Relaxed structures: P63/m Nb3S4(11-20) on Fm-3m Cu(111)

2 cells of Nb3S4(11-20) on 20 of Cu(111), with [0001] along [2-31]; the film is strained by +2.0% and −3.8% in the plane and +1.2% along its normal. The learned potential PET-MAD placed the film on the substrate, for up to three pairs of terminations. DFT then relaxed up to 6 Å on each side of the interface, with the rest of the substrate held and the rest of the film rigid, and the same atoms of each slab alone.

The interface (120 Cu, 36 Nb and 48 S atoms), relaxed in r2SCAN+rVV10:
204
Lattice="-1.262 6.5574 0 -16.4056 -2.1858 0 0 0 40.32" pbc="T T F"
Cu -15.143 -1.462 7.259
Cu -12.619 -1.462 7.259
Cu -16.405 0.724 7.259
Cu -13.881 0.724 7.259
Cu -11.357 0.724 7.259
Cu -8.833 0.724 7.259
Cu -6.309 0.724 7.259
Cu -3.785 0.724 7.259
Cu -1.261 0.724 7.259
Cu -15.143 2.91 7.259
Cu -12.619 2.91 7.259
Cu -10.095 2.909 7.259
Cu -7.571 2.909 7.259
Cu -5.047 2.91 7.259
Cu -2.523 2.91 7.259
Cu -11.357 5.095 7.259
Cu -8.833 5.095 7.259
Cu -6.309 5.095 7.259
Cu -3.785 5.095 7.259
Cu -1.261 5.095 7.259
Cu -16.406 -0.734 9.287
Cu -13.882 -0.734 9.287
Cu -11.358 -0.734 9.287
Cu -8.834 -0.734 9.287
Cu -6.31 -0.734 9.287
Cu -15.144 1.452 9.287
Cu -12.62 1.452 9.287
Cu -10.096 1.452 9.287
Cu -7.572 1.452 9.287
Cu -5.048 1.452 9.287
Cu -2.524 1.452 9.287
Cu -16.406 3.638 9.287
Cu -13.882 3.638 9.287
Cu -11.358 3.638 9.287
Cu -8.834 3.638 9.287
Cu -6.31 3.638 9.287
Cu -3.786 3.638 9.287
Cu -1.262 3.638 9.287
Cu -5.048 5.824 9.287
Cu -2.524 5.824 9.287
Cu -16.401 -2.184 11.319
Cu -15.139 0.002 11.319
Cu -12.615 0.002 11.319
Cu -10.091 0.002 11.319
Cu -7.567 0.002 11.319
Cu -5.043 0.002 11.319
Cu -2.519 0.002 11.319
Cu -16.401 2.188 11.319
Cu -13.877 2.188 11.319
Cu -11.353 2.188 11.319
Cu -8.829 2.188 11.319
Cu -6.305 2.188 11.319
Cu -3.781 2.188 11.319
Cu -1.257 2.188 11.319
Cu -15.139 4.374 11.319
Cu -12.615 4.374 11.319
Cu -10.091 4.374 11.319
Cu -7.567 4.374 11.319
Cu -5.043 4.374 11.319
Cu -2.519 4.374 11.319
Cu -12.638 -1.436 13.327
Cu -13.911 0.747 13.334
Cu -11.357 0.769 13.311
Cu -8.796 0.757 13.329
Cu -10.073 2.947 13.312
Cu -12.637 2.952 13.31
Cu -11.346 5.148 13.306
Cu -15.186 -1.464 13.355
Cu -16.427 0.735 13.402
Cu -3.796 0.716 13.403
Cu -1.292 0.727 13.395
Cu -15.168 2.918 13.373
Cu -7.525 2.894 13.393
Cu -5.05 2.907 13.428
Cu -2.54 2.918 13.402
Cu -8.792 5.106 13.366
Cu -3.803 5.096 13.406
Cu -1.296 5.097 13.39
Cu -6.292 0.706 13.456
Cu -6.311 5.086 13.458
Cu -13.951 -0.727 15.315
Cu -11.364 -0.662 15.299
Cu -8.79 -0.674 15.303
Cu -12.64 1.523 15.291
Cu -10.034 1.503 15.291
Cu -11.346 3.716 15.261
Cu -16.438 -0.739 15.442
Cu -15.15 1.468 15.448
Cu -16.439 3.627 15.412
Cu -8.768 3.633 15.355
Cu -13.9 3.681 15.36
Cu -7.54 1.437 15.53
Cu -5.049 1.44 15.515
Cu -2.555 1.463 15.457
Cu -3.813 3.643 15.502
Cu -1.293 3.653 15.484
Cu -5.068 5.816 15.53
Cu -2.563 5.817 15.486
Cu -6.339 -0.749 15.64
Cu -6.322 3.629 15.579
Cu -12.785 0.06 17.203
Cu -11.223 2.224 17.166
Cu -9.98 4.483 17.202
Cu -9.973 0.068 17.296
Cu -12.591 4.43 17.285
Cu -15.188 4.391 17.386
Cu -16.393 -2.175 17.478
Cu -15.189 0.033 17.514
Cu -2.479 0.039 17.527
Cu -16.411 2.218 17.533
Cu -3.782 2.173 17.535
Cu -1.24 2.21 17.48
Cu -13.92 2.25 17.469
Cu -8.771 2.285 17.491
Cu -5.088 4.348 17.631
Cu -2.526 4.37 17.6
Cu -5.066 -0.005 17.656
Cu -6.284 2.159 17.659
Cu -7.545 4.412 17.843
Cu -7.567 0.069 17.994
S -11.588 -0.386 18.95
S -12.099 2.855 19.041
S -3.312 0.578 19.611
S -3.879 3.906 19.628
Nb -10.804 5.002 19.593
Nb -10.067 1.299 19.74
S -8.77 3.411 19.712
Nb -13.342 0.953 20.098
Nb -13.968 4.249 20.076
Nb -6.253 3.522 20.299
S -8.103 0.115 20.356
Nb -5.659 0.246 20.361
S -14.713 -0.993 20.593
S -15.332 2.299 20.608
Nb -3.944 2.155 21.382
Nb -4.606 5.453 21.415
S -1.42 2.45 21.695
S -12.14 4.631 21.71
S -2.064 5.736 21.702
S -11.504 1.325 21.756
S -6.268 1.868 22.13
S -6.941 5.075 22.115
Nb -12.881 -0.636 22.335
Nb -13.496 2.667 22.325
Nb -16.152 -1.124 22.813
Nb -16.791 2.16 22.811
S -3.458 0.573 23.425
S -4.077 3.849 23.424
S -14.681 0.782 23.511
S -15.315 4.053 23.514
Nb -1.927 2.459 24.148
Nb -2.56 5.741 24.151
S -11.734 -0.476 24.593
S -12.365 2.803 24.593
Nb -5.258 2.026 24.752
Nb -5.888 5.305 24.752
S -0.214 1.068 25.249
S -0.845 4.346 25.249
Nb -14.043 -0.841 25.435
Nb -14.673 2.438 25.435
S -6.566 0.104 25.457
S -7.197 3.383 25.457
Nb -12.298 1.12 26.38
S -3.376 2.365 26.355
Nb -12.928 4.398 26.38
S -4.006 5.644 26.355
S -9.721 1.399 26.568
S -10.352 4.677 26.568
Nb -4.685 0.444 27.062
Nb -5.316 3.723 27.062
S -14.607 0.755 27.221
S -15.238 4.033 27.221
Nb -8.001 -0.001 27.7
Nb -8.633 3.278 27.7
S -11.679 -0.607 28.4
S -6.472 1.94 28.389
S -12.31 2.672 28.4
S -7.103 5.219 28.389
Nb -10.131 1.332 29.051
Nb -10.762 4.611 29.051
S -3.364 0.943 29.294
S -3.995 4.222 29.294
Nb -13.621 0.647 29.546
Nb -14.252 3.925 29.546
S -15.064 -1.33 30.036
S -15.695 1.948 30.036
S -8.403 -0.034 30.167
S -9.034 3.245 30.167
Nb -5.613 0.497 30.293
Nb -6.244 3.776 30.293
Nb -3.744 2.598 31.056
Nb -4.375 5.877 31.056
S -11.926 0.89 31.361
S -12.557 4.168 31.361
Nb -13.349 -1.104 31.774
Nb -13.98 2.175 31.774
Nb -16.29 -1.844 32.036
Nb -16.921 1.435 32.036
S -5.884 2.136 32.077
S -6.515 5.415 32.077
S -1.952 1.529 32.394
S -2.583 4.808 32.394
S -15.176 0.144 33.157
S -15.807 3.423 33.157

The strained slab of P63/m Nb3S4(11-20) alone (36 Nb and 48 S atoms), relaxed in r2SCAN+rVV10:
84
Lattice="-1.262 6.5574 0 -16.4056 -2.1858 0 0 0 28" pbc="T T F"
S -11.288 -0.006 6.683
S -11.919 3.271 6.683
S -8.07 0.67 7.447
S -8.699 3.951 7.449
S -3.95 0.44 7.836
Nb -10.143 1.949 7.765
S -4.58 3.719 7.837
Nb -10.774 5.226 7.764
Nb -13.075 1.227 8.132
Nb -13.706 4.506 8.132
S -14.483 -0.743 8.552
S -15.114 2.536 8.552
Nb -6.104 0.096 8.843
Nb -6.734 3.373 8.843
Nb -4.287 2.051 9.626
Nb -4.918 5.332 9.626
S -11.314 1.524 9.827
S -1.545 2.497 9.757
S -11.945 4.803 9.827
S -2.175 5.774 9.757
Nb -12.741 -0.45 10.346
Nb -13.372 2.829 10.346
S -6.565 1.716 10.591
S -7.196 4.995 10.59
Nb -16.215 -1.062 10.86
Nb -16.846 2.217 10.86
S -3.494 0.574 11.537
S -14.677 0.862 11.516
S -4.125 3.853 11.536
S -15.308 4.14 11.516
Nb -1.937 2.483 12.22
Nb -2.568 5.762 12.22
S -11.749 -0.459 12.684
S -12.38 2.82 12.684
Nb -5.272 2.043 12.844
Nb -5.903 5.322 12.844
S -0.229 1.084 13.341
S -0.86 4.363 13.341
Nb -14.057 -0.824 13.526
S -6.581 0.121 13.548
Nb -14.688 2.454 13.526
S -7.212 3.4 13.548
S -3.39 2.382 14.446
S -4.021 5.661 14.446
Nb -12.312 1.136 14.471
Nb -12.943 4.415 14.471
S -9.736 1.415 14.66
S -10.367 4.694 14.66
Nb -4.7 0.461 15.153
Nb -5.331 3.739 15.153
S -14.622 0.772 15.313
S -15.253 4.05 15.313
Nb -8.016 0.016 15.791
Nb -8.647 3.295 15.791
S -11.694 -0.59 16.491
S -6.487 1.957 16.48
S -12.325 2.688 16.491
S -7.118 5.236 16.48
Nb -10.146 1.349 17.142
Nb -10.777 4.628 17.142
S -3.379 0.96 17.385
S -4.01 4.239 17.385
Nb -13.636 0.663 17.637
Nb -14.267 3.942 17.637
S -15.078 -1.313 18.127
S -15.709 1.965 18.127
S -8.418 -0.017 18.258
S -9.049 3.261 18.258
Nb -5.627 0.514 18.384
Nb -6.258 3.792 18.384
Nb -3.759 2.615 19.147
Nb -4.39 5.894 19.147
S -11.941 0.906 19.453
S -12.572 4.185 19.453
Nb -13.364 -1.087 19.865
Nb -13.995 2.191 19.865
Nb -16.305 -1.827 20.127
Nb -16.936 1.451 20.127
S -5.899 2.153 20.168
S -6.53 5.432 20.168
S -1.967 1.546 20.486
S -2.598 4.825 20.486
S -15.191 0.161 21.248
S -15.822 3.44 21.248
